Relaxed crystal structures

TlLuTe2 (R-3m), relaxed in r2SCAN:
{"group": "R-3m", "cell": {"a": 4.373, "c": 24.492}, "sites": [["Tl", "3a", 0, 0, 0], ["Lu", "3b", 0, 0, 0.5], ["Te", "6c", 0, 0, 0.2361]]}

La3LuSe6 (Pnnm), relaxed in r2SCAN:
{"group": "Pnnm", "cell": {"a": 14.762, "b": 17.763, "c": 4.185}, "sites": [["La", "4g", 0.2485, 0.1013, 0], ["La", "4g", 0.3179, 0.8498, 0], ["La", "4g", 0.4526, 0.281, 0], ["Lu", "2a", 0, 0, 0], ["Lu", "2c", 0, 0.5, 0], ["Se", "4g", 0.105, 0.2467, 0], ["Se", "4g", 0.1231, 0.8888, 0], ["Se", "4g", 0.1861, 0.7099, 0], ["Se", "4g", 0.1869, 0.4776, 0], ["Se", "4g", 0.4089, 0.5773, 0], ["Se", "4g", 0.4779, 0.1043, 0]]}

NaCaLuF6 (P3), relaxed in r2SCAN:
{"group": "P3", "cell": {"a": 5.93, "c": 3.494}, "sites": [["Na", "1a", 0, 0, 0], ["Ca", "1b", "1/3", "2/3", 0.2229], ["Lu", "1c", "2/3", "1/3", 0.7117], ["F", "3d", 0.0676, 0.6846, 0.7187], ["F", "3d", 0.4014, 0.0959, 0.2144]]}

NaCaLuF6 (Imm2), relaxed in r2SCAN:
{"group": "Imm2", "cell": {"a": 3.813, "b": 5.394, "c": 11.328}, "sites": [["Ca", "2a", 0, 0, 0], ["Lu", "2a", 0, 0, 0.3253], ["Na", "2a", 0, 0, 0.66], ["F", "4d", 0, 0.2374, 0.1695], ["F", "4d", 0, 0.2485, 0.4841], ["F", "4d", 0, 0.2691, 0.8315]]}

NaCaLuF6 (Imm2), relaxed in HSEsol:
{"group": "Imm2", "cell": {"a": 3.79, "b": 5.373, "c": 11.272}, "sites": [["Ca", "2a", 0, 0, 0], ["Lu", "2a", 0, 0, 0.3256], ["Na", "2a", 0, 0, 0.6601], ["F", "4d", 0, 0.2361, 0.1694], ["F", "4d", 0, 0.2494, 0.4838], ["F", "4d", 0, 0.2699, 0.8321]]}
